Relaxed surfaces of VNi5Ge3 (P63/mcm)

Miller indices refer to the conventional cell with roughly a = 7.0 Å, c = 5.0 Å. A slab's termination, or an adsorbate's site, needn't be the most stable one. Unless it was free, the lattice is the bulk crystal's, which may come from another functional.

A (10-10) slab (12 Ge, 20 Ni and 4 V atoms), relaxed in r2SCAN:
36
Lattice="5.1026 0 0 0 6.9854 0 0 0 24.6843" pbc="T T F"
Ge 3.826 2.059 7.23
Ni 1.273 2.5 7.202
Ni 3.83 4.485 7.202
Ge 1.276 4.926 7.23
Ni 0 0 7.553
Ni 2.551 0 7.553
Ge 1.276 1.165 9.222
V 0 3.493 9.248
V 2.551 3.493 9.247
Ge 3.827 5.82 9.222
Ni 3.827 1.146 9.491
Ni 1.276 5.839 9.491
Ni 1.276 2.232 11.288
Ni 3.826 4.754 11.288
Ni 0 0 11.441
Ni 2.551 0 11.441
Ge 3.827 2.402 11.389
Ge 1.276 4.583 11.389
Ni 0 3.493 13.243
Ni 2.551 3.493 13.244
Ge 1.276 1.091 13.296
Ge 3.827 5.895 13.296
Ni 3.827 1.261 13.396
Ni 1.275 5.724 13.396
Ni 1.275 2.346 15.193
Ni 3.827 4.639 15.193
V 0 0 15.437
V 2.551 0 15.436
Ge 3.827 2.328 15.462
Ge 1.275 4.658 15.462
Ni 0 3.493 17.131
Ni 2.551 3.493 17.131
Ni 3.824 0.993 17.482
Ge 1.275 1.433 17.454
Ge 3.828 5.552 17.454
Ni 1.278 5.993 17.482

A (11-20) slab (24 Ge, 40 Ni and 8 V atoms), relaxed in r2SCAN with the first 36 atoms held:
72
Lattice="5.1026 0 0 0 12.0671 0 0 0 29.7664" pbc="T T F"
Ni 1.276 0 12.008
Ge 3.827 0 11.986
Ni 1.276 3.988 11.961
Ge 3.827 4.01 11.965
Ni 1.276 8.079 11.961
Ge 3.827 8.057 11.965
Ni 0 2.008 13.137
Ni 2.551 2.008 13.137
V 0 6.034 13.137
V 2.551 6.034 13.137
Ni 0 10.059 13.137
Ni 2.551 10.059 13.137
Ge 1.276 0 14.288
Ni 3.827 0 14.265
Ge 1.276 4.01 14.309
Ni 3.827 3.988 14.313
Ge 1.276 8.057 14.309
Ni 3.827 8.079 14.313
Ni 1.276 2.045 15.453
Ge 3.827 2.023 15.458
Ni 1.276 6.034 15.501
Ge 3.827 6.034 15.479
Ni 1.276 10.022 15.453
Ge 3.827 10.044 15.458
V 0 0 16.63
V 2.551 0 16.63
Ni 0 4.025 16.63
Ni 2.551 4.025 16.63
Ni 0 8.042 16.63
Ni 2.551 8.042 16.63
Ge 1.276 2.023 17.801
Ni 3.827 2.045 17.806
Ge 1.276 6.034 17.78
Ni 3.827 6.034 17.758
Ge 1.276 10.044 17.801
Ni 3.827 10.022 17.806
Ge 1.273 0 7.292
Ni 3.824 0 7.459
Ni 1.277 2.101 8.486
Ge 3.828 2.268 8.509
Ge 3.828 9.799 8.509
Ni 1.277 9.967 8.486
V 0.002 0 9.594
V 2.549 0 9.594
Ni 2.554 3.947 9.825
Ni 5.1 3.946 9.825
Ni 2.554 8.12 9.825
Ni 5.1 8.121 9.825
Ge 1.276 6.034 10.39
Ni 3.828 6.034 10.659
Ge 1.276 2.006 10.819
Ge 1.276 10.061 10.819
Ni 3.827 1.982 10.865
Ni 3.827 10.085 10.865
Ge 3.827 4.027 18.948
Ni 1.275 4.051 18.901
Ni 1.275 8.016 18.901
Ge 3.827 8.04 18.948
Ni 1.276 0 19.107
Ge 3.827 0 19.376
Ni 0.003 2.086 19.942
Ni 2.549 2.087 19.942
Ni 0.003 9.981 19.942
Ni 2.549 9.98 19.942
V 2.553 6.034 20.172
V 5.1 6.034 20.173
Ge 1.276 3.765 21.258
Ni 3.828 3.933 21.28
Ni 3.828 8.134 21.28
Ge 1.276 8.302 21.258
Ni 1.273 6.034 22.308
Ge 3.824 6.034 22.474
